Relaxed surfaces of Ti3Sc3Hf6AsTe23 (P3)

Miller indices refer to the conventional cell with roughly a = 13.7 Å, c = 6.8 Å. A slab's termination, or an adsorbate's site, needn't be the most stable one. Unless it was free, the lattice is the bulk crystal's, which may come from another functional.

A (0001) slab (2 As, 12 Hf, 6 Sc, 46 Te and 6 Ti atoms), relaxed in r2SCAN with the first 24 atoms held:
72
Lattice="13.673 0 0 -6.8365 11.8412 0 0 0 25.3341" pbc="T T F"
Te 2.172 0.004 10.923
Te 12.583 1.879 10.923
Te 5.754 9.958 10.923
Te 5.701 1.987 11.005
Te 2.211 3.902 10.954
Te 9.102 3.944 11.005
Te -1.143 5.916 11.043
Te 5.707 5.911 11.005
Te 2.285 7.894 11.043
Te -4.563 7.975 10.954
Te -1.142 9.873 11.043
Te 2.351 11.805 10.954
Te 10.292 1.888 14.329
Te 3.325 1.984 14.329
Te 0.042 3.888 14.327
Te 6.837 3.947 14.299
Te -3.412 5.938 14.291
Te 3.4 5.918 14.291
Te 6.892 7.97 14.329
Te -3.49 9.861 14.327
Te 3.448 9.933 14.327
Te 0.012 11.827 14.291
Te 0 0 14.404
As 0 7.894 14.536
Te 10.295 1.881 7.514
Te 3.318 1.985 7.514
Te 0.048 3.879 7.514
Te 6.837 3.947 7.479
Te -3.414 5.936 7.473
Te 3.403 5.916 7.473
Te 6.897 7.975 7.514
Te -3.501 9.86 7.514
Te 3.453 9.943 7.514
Te 0.011 11.83 7.473
Te 0 0 7.592
As 0 7.894 7.763
Hf 7.983 1.945 9.24
Ti 1.123 1.981 9.24
Sc -2.268 3.934 9.242
Hf 4.53 3.955 9.24
Hf 7.997 5.941 9.24
Hf 1.089 5.998 9.206
Hf -2.186 7.899 9.206
Sc 4.563 7.91 9.242
Hf 1.097 9.785 9.206
Ti -5.683 9.879 9.24
Sc -2.295 11.838 9.242
Ti 4.56 11.823 9.24
Ti 1.123 1.982 16.031
Hf 1.081 6.011 16.023
Hf -2.172 7.9 16.023
Hf 1.091 9.772 16.023
Ti -5.681 9.877 16.031
Ti 4.558 11.823 16.031
Sc 4.54 0 16.064
Hf 7.983 1.944 16.059
Sc -2.27 3.931 16.064
Hf 4.529 3.956 16.059
Hf 7.998 5.941 16.059
Sc 4.567 7.91 16.064
Te 2.156 0.006 17.734
Te 12.59 1.865 17.734
Te 5.763 9.971 17.734
Te 5.703 1.99 17.823
Te 2.206 3.895 17.766
Te 9.098 3.944 17.823
Te 5.708 5.907 17.823
Te -4.567 7.984 17.766
Te 2.361 11.804 17.766
Te -1.151 5.908 17.853
Te 2.295 7.891 17.853
Te -1.145 9.884 17.853

A (0001) slab with CO2H added as an adsorbate (2 As, 1 C, 1 H, 12 Hf, 2 O, 6 Sc, 46 Te and 6 Ti atoms), relaxed in r2SCAN with the first 48 atoms held:
76
Lattice="13.673 0 0 -6.8365 11.8412 0 0 0 25.3341" pbc="T T F"
Te -1.151 5.908 6.231
Te 2.295 7.891 6.231
Te -1.145 9.884 6.231
Te 2.156 0.006 6.35
Te 12.59 1.865 6.35
Te 5.703 1.99 6.261
Te 2.206 3.895 6.318
Te 9.098 3.944 6.261
Te 5.708 5.907 6.261
Te -4.567 7.984 6.318
Te 5.763 9.971 6.35
Te 2.361 11.804 6.318
Sc 4.54 0 8.02
Hf 7.983 1.944 8.025
Sc -2.27 3.931 8.02
Hf 4.529 3.956 8.025
Hf 7.998 5.941 8.025
Sc 4.567 7.91 8.02
Ti 1.123 1.982 8.054
Hf 1.081 6.011 8.062
Hf -2.172 7.9 8.062
Hf 1.091 9.772 8.062
Ti -5.681 9.877 8.054
Ti 4.558 11.823 8.054
As 0 7.894 9.548
Te 0 0 9.68
Te 10.292 1.888 9.756
Te 3.325 1.984 9.756
Te 0.042 3.888 9.757
Te 6.837 3.947 9.785
Te -3.412 5.938 9.793
Te 3.4 5.918 9.793
Te 6.892 7.97 9.756
Te -3.49 9.861 9.757
Te 3.448 9.933 9.757
Te 0.012 11.827 9.793
Te -1.143 5.916 13.041
Te 2.285 7.894 13.041
Te -1.142 9.873 13.041
Te 5.701 1.987 13.079
Te 2.211 3.902 13.131
Te 9.102 3.944 13.079
Te 5.707 5.911 13.079
Te -4.563 7.975 13.131
Te 2.351 11.805 13.131
Te 2.172 0.004 13.161
Te 12.583 1.879 13.161
Te 5.754 9.958 13.161
Sc 4.539 0.002 14.84
Ti 11.409 0 14.844
Hf 7.985 1.961 14.849
Sc -2.274 3.937 14.845
Hf 4.542 3.947 14.85
Hf 1.128 5.919 14.824
Hf -2.281 7.894 14.827
Sc 4.569 7.9 14.838
Ti -5.692 9.884 14.85
Hf 1.138 9.86 14.815
Ti 1.126 1.974 14.854
Hf 7.99 5.935 14.852
As -0.007 7.892 16.266
Te -0.001 0.002 16.493
Te 10.3 1.881 16.569
Te 3.317 1.98 16.57
Te 0.047 3.896 16.573
Te 6.838 3.947 16.615
Te 3.382 5.919 16.61
Te -3.397 5.958 16.615
Te 6.893 7.978 16.568
Te -3.491 9.856 16.57
Te 3.448 9.929 16.57
Te 0.016 11.809 16.61
C -0.014 7.739 18.282
H 1.361 9.057 18.261
O -0.739 6.984 18.846
O 0.854 8.532 18.905

A (0001) slab with CO2H added as an adsorbate (2 As, 1 C, 1 H, 12 Hf, 2 O, 6 Sc, 46 Te and 6 Ti atoms), relaxed in r2SCAN with the first 47 atoms held:
76
Lattice="13.673 0 0 -6.8365 11.8412 0 0 0 25.3341" pbc="T T F"
Te 6.837 3.947 6.229
Te -3.414 5.936 6.223
Te 3.403 5.916 6.223
Te 0.011 11.83 6.223
Te 0 0 6.342
Te 10.295 1.881 6.264
Te 3.318 1.985 6.264
Te 0.048 3.879 6.264
Te 6.897 7.975 6.264
Te -3.501 9.86 6.264
Te 3.453 9.943 6.264
As 0 7.894 6.513
Hf 7.983 1.945 7.99
Ti 1.123 1.981 7.99
Sc -2.268 3.934 7.992
Hf 4.53 3.955 7.99
Hf 7.997 5.941 7.99
Hf 1.089 5.998 7.956
Hf -2.186 7.899 7.956
Sc 4.563 7.91 7.992
Hf 1.097 9.785 7.956
Ti -5.682 9.879 7.99
Sc -2.295 11.838 7.992
Ti 4.56 11.823 7.99
Te 2.172 0.004 9.673
Te 12.583 1.879 9.673
Te 2.211 3.902 9.704
Te -4.563 7.975 9.704
Te 5.754 9.958 9.673
Te 2.351 11.805 9.704
Te 5.701 1.987 9.755
Te 9.102 3.944 9.755
Te -1.143 5.916 9.793
Te 5.707 5.911 9.755
Te 2.285 7.894 9.793
Te -1.142 9.873 9.793
Te 6.837 3.947 13.049
Te -3.412 5.938 13.041
Te 3.4 5.918 13.041
Te 0.012 11.827 13.041
Te 10.292 1.888 13.079
Te 3.325 1.984 13.079
Te 0.042 3.888 13.077
Te 6.892 7.97 13.079
Te -3.49 9.861 13.077
Te 3.448 9.933 13.077
Te 0 0 13.154
As -0.004 7.899 13.303
Ti 1.246 2.005 14.725
Ti 4.483 11.712 14.744
Hf 7.976 1.942 14.804
Hf 4.549 3.978 14.814
Sc 11.348 4.02 14.78
Hf 7.999 5.947 14.813
Hf 1.083 6.024 14.776
Hf -2.174 7.906 14.785
Sc 4.563 7.897 14.822
Hf 1.073 9.769 14.792
Ti -5.686 9.862 14.753
Sc -2.277 11.837 14.819
Te 12.577 1.893 16.293
Te 2.169 0.014 16.475
Te 2.218 3.891 16.515
Te -4.579 7.987 16.515
Te 5.758 9.969 16.48
Te 2.357 11.811 16.522
Te 5.707 1.996 16.573
Te 9.093 3.946 16.574
Te -1.156 5.901 16.605
Te 5.714 5.908 16.583
Te 2.301 7.888 16.608
Te -1.152 9.89 16.615
H 0.643 0.907 18.36
C 12.593 1.724 18.549
O 0.009 1.187 19.056
O 11.654 2.111 19.154

A (0001) slab with CO2H added as an adsorbate (2 As, 1 C, 1 H, 12 Hf, 2 O, 6 Sc, 46 Te and 6 Ti atoms), relaxed in r2SCAN with the first 48 atoms held:
76
Lattice="13.673 0 0 -6.8365 11.8412 0 0 0 25.3341" pbc="T T F"
Te -1.151 5.908 6.231
Te 2.295 7.891 6.231
Te -1.145 9.884 6.231
Te 2.156 0.006 6.35
Te 12.59 1.865 6.35
Te 5.703 1.99 6.261
Te 2.206 3.895 6.318
Te 9.098 3.944 6.261
Te 5.708 5.907 6.261
Te -4.567 7.984 6.318
Te 5.763 9.971 6.35
Te 2.361 11.804 6.318
Sc 4.54 0 8.02
Hf 7.983 1.944 8.025
Sc -2.27 3.931 8.02
Hf 4.529 3.956 8.025
Hf 7.998 5.941 8.025
Sc 4.567 7.91 8.02
Ti 1.123 1.982 8.054
Hf 1.081 6.011 8.062
Hf -2.172 7.9 8.062
Hf 1.091 9.772 8.062
Ti -5.681 9.877 8.054
Ti 4.558 11.823 8.054
As 0 7.894 9.548
Te 0 0 9.68
Te 10.292 1.888 9.756
Te 3.325 1.984 9.756
Te 0.042 3.888 9.757
Te 6.837 3.947 9.785
Te -3.412 5.938 9.793
Te 3.4 5.918 9.793
Te 6.892 7.97 9.756
Te -3.49 9.861 9.757
Te 3.448 9.933 9.757
Te 0.012 11.827 9.793
Te -1.143 5.916 13.041
Te 2.285 7.894 13.041
Te -1.142 9.873 13.041
Te 5.701 1.987 13.079
Te 2.211 3.902 13.131
Te 9.102 3.944 13.079
Te 5.707 5.911 13.079
Te -4.563 7.975 13.131
Te 2.351 11.805 13.131
Te 2.172 0.004 13.161
Te 12.583 1.879 13.161
Te 5.754 9.958 13.161
Sc 4.541 0.002 14.843
Sc 11.399 3.933 14.843
Hf 1.149 5.895 14.822
Hf -2.297 7.9 14.799
Sc 4.571 7.905 14.844
Hf 1.161 9.885 14.82
Ti 1.122 1.966 14.85
Hf 7.983 1.96 14.851
Hf 4.545 3.947 14.851
Hf 7.985 5.933 14.852
Ti -5.692 9.885 14.852
Ti 4.574 11.829 14.851
As -0.01 7.897 16.233
Te 0.004 0.001 16.498
Te 10.299 1.883 16.569
Te 3.316 1.979 16.569
Te 0.045 3.903 16.577
Te 6.84 3.945 16.618
Te 3.39 5.919 16.603
Te -3.39 5.962 16.609
Te 6.897 7.979 16.57
Te -3.478 9.847 16.569
Te 3.454 9.94 16.562
Te 0.02 11.797 16.617
O -0.428 7.902 18.05
O 1.735 8.003 18.715
C 0.555 7.959 18.942
H 0.121 7.958 19.954

A (0001) slab with CO2H added as an adsorbate (2 As, 1 C, 1 H, 12 Hf, 2 O, 6 Sc, 46 Te and 6 Ti atoms), relaxed in r2SCAN with the first 48 atoms held:
76
Lattice="13.673 0 0 -6.8365 11.8412 0 0 0 25.3341" pbc="T T F"
Te -1.151 5.908 6.231
Te 2.295 7.891 6.231
Te -1.145 9.884 6.231
Te 2.156 0.006 6.35
Te 12.59 1.865 6.35
Te 5.703 1.99 6.261
Te 2.206 3.895 6.318
Te 9.098 3.944 6.261
Te 5.708 5.907 6.261
Te -4.567 7.984 6.318
Te 5.763 9.971 6.35
Te 2.361 11.804 6.318
Sc 4.54 0 8.02
Hf 7.983 1.944 8.025
Sc -2.27 3.931 8.02
Hf 4.529 3.956 8.025
Hf 7.998 5.941 8.025
Sc 4.567 7.91 8.02
Ti 1.123 1.982 8.054
Hf 1.081 6.011 8.062
Hf -2.172 7.9 8.062
Hf 1.091 9.772 8.062
Ti -5.681 9.877 8.054
Ti 4.558 11.823 8.054
As 0 7.894 9.548
Te 0 0 9.68
Te 10.292 1.888 9.756
Te 3.325 1.984 9.756
Te 0.042 3.888 9.757
Te 6.837 3.947 9.785
Te -3.412 5.938 9.793
Te 3.4 5.918 9.793
Te 6.892 7.97 9.756
Te -3.49 9.861 9.757
Te 3.448 9.933 9.757
Te 0.012 11.827 9.793
Te -1.143 5.916 13.041
Te 2.285 7.894 13.041
Te -1.142 9.873 13.041
Te 5.701 1.987 13.079
Te 2.211 3.902 13.131
Te 9.102 3.944 13.079
Te 5.707 5.911 13.079
Te -4.563 7.975 13.131
Te 2.351 11.805 13.131
Te 2.172 0.004 13.161
Te 12.583 1.879 13.161
Te 5.754 9.958 13.161
Ti 11.481 0.1 14.779
Hf 8.053 2.024 14.777
Hf 4.566 3.926 14.832
Sc -2.256 3.979 14.849
Hf 1.157 5.895 14.814
Hf 7.974 5.968 14.834
Sc 4.561 7.84 14.791
Hf 1.134 9.785 14.769
Ti 7.921 9.874 14.811
Sc -2.391 11.818 14.79
Ti 1.142 1.962 14.851
Hf -2.313 7.953 15.005
O 0.768 7.843 15.616
Te 13.625 0.032 16.496
Te 10.288 1.906 16.559
Te 3.315 1.963 16.567
Te 0.055 3.948 16.581
Te 6.835 3.91 16.597
Te 3.423 5.874 16.606
Te 10.174 5.908 16.633
Te 6.827 7.959 16.565
Te -3.688 9.958 16.581
Te 6.716 0.098 16.671
O -1.145 8.28 16.666
Te 3.546 9.893 16.684
C 0.148 8.121 16.834
H 0.435 7.395 17.609
As 1.119 9.885 17.727
